Relaxed structures: P4/mbm KAlF4(001) on Fm-3m LiCl(100)

1 cell of KAlF4(001) on 2 of LiCl(100), with [010] along [001]; the film is strained by +2.0% and +2.0% in the plane and −0.6% along its normal. The learned potential PET-MAD placed the film on the substrate, for up to three pairs of terminations. DFT then relaxed up to 6 Å on each side of the interface, with the rest of the substrate held and the rest of the film rigid, and the same atoms of each slab alone.

The interface (6 Al, 16 Cl, 24 F, 6 K and 16 Li atoms), relaxed in r2SCAN+rVV10:
68
Lattice="3.5939 3.5939 0 -3.5939 3.5939 0 0 0 51.2" pbc="T T F"
Cl -3.591 3.591 6.654
Cl 0.003 3.591 6.654
Li -1.794 1.8 6.83
Li 1.8 1.8 6.83
Li -3.585 3.6 9.195
Li 0.009 3.6 9.195
Cl -1.797 5.388 9.261
Cl 1.797 5.388 9.261
Cl 0 0 11.78
Li -1.797 1.797 11.78
Li 1.797 1.797 11.78
Cl 0 3.594 11.78
Li 0 0 14.321
Cl -1.797 1.797 14.321
Cl 1.797 1.797 14.321
Li 0 3.594 14.321
Cl 0 0 16.862
Li -1.797 1.797 16.862
Li 1.797 1.797 16.862
Cl 0 3.594 16.862
Li 0 0 19.404
Cl -1.797 1.797 19.404
Cl 1.797 1.797 19.404
Li 0 3.594 19.404
Cl -0.005 3.59 21.946
Li 1.797 1.798 22.016
Cl 3.592 3.594 21.95
Li 1.79 5.386 21.961
Li -0.002 0.005 24.413
Li -0.029 3.565 24.391
Cl 1.783 5.381 24.529
Cl 1.796 1.796 24.554
K 1.442 5.101 27.659
F -0.327 3.271 28.198
F 3.268 3.336 28.2
F -0.66 5.1 29.939
F -0.004 1.506 30.016
F -2.13 2.944 29.975
Al -0.334 3.302 29.959
Al 3.26 3.303 29.959
F 1.464 3.66 29.972
F -0.341 3.334 31.723
F 3.252 3.271 31.723
K 1.456 1.5 33.011
K 1.456 5.094 33.011
F -0.336 3.301 34.295
F 3.252 3.298 34.295
F 0.039 1.502 36.053
F -2.135 2.921 36.052
Al -0.338 3.298 36.056
Al 3.255 3.299 36.056
F 1.458 3.677 36.06
F -0.715 5.096 36.059
F -0.341 3.296 37.816
F 3.258 3.3 37.816
K 1.456 1.5 39.1
K 1.456 5.094 39.1
F -0.343 3.303 40.396
F 3.242 3.303 40.396
F -2.145 2.967 42.143
F 0.012 1.504 42.153
Al -0.348 3.301 42.16
Al 3.246 3.301 42.16
F 1.449 3.632 42.154
F -0.707 5.098 42.157
F -0.356 3.299 43.924
F 3.247 3.3 43.924
K 1.445 1.507 44.527

The strained slab of P4/mbm KAlF4(001) alone (6 Al, 24 F and 6 K atoms), relaxed in r2SCAN+rVV10:
36
Lattice="3.5939 3.5939 0 -3.5939 3.5939 0 0 0 30.24" pbc="T T F"
K 1.458 5.079 6.676
F -0.346 3.291 7.256
F 3.248 3.274 7.257
F -0.012 1.485 9.022
F -2.141 2.918 9.025
Al -0.344 3.282 9.017
Al 3.249 3.282 9.017
F 1.452 3.646 9.025
F -0.678 5.079 9.046
F -0.343 3.272 10.78
F 3.251 3.289 10.78
K 1.458 1.48 12.073
K 1.457 5.075 12.073
F -0.334 3.281 13.357
F 3.253 3.278 13.357
F 0.04 1.482 15.115
F -2.134 2.902 15.114
Al -0.337 3.279 15.117
Al 3.256 3.279 15.118
F 1.459 3.657 15.122
F -0.714 5.076 15.121
F -0.34 3.276 16.878
F 3.259 3.28 16.878
K 1.458 1.48 18.162
K 1.457 5.075 18.162
F -0.342 3.283 19.458
F 3.243 3.283 19.458
F 0.013 1.484 21.215
F -2.144 2.948 21.205
Al -0.347 3.281 21.222
Al 3.247 3.281 21.221
F 1.45 3.612 21.216
F -0.706 5.078 21.218
F -0.355 3.28 22.986
F 3.248 3.28 22.985
K 1.446 1.487 23.589
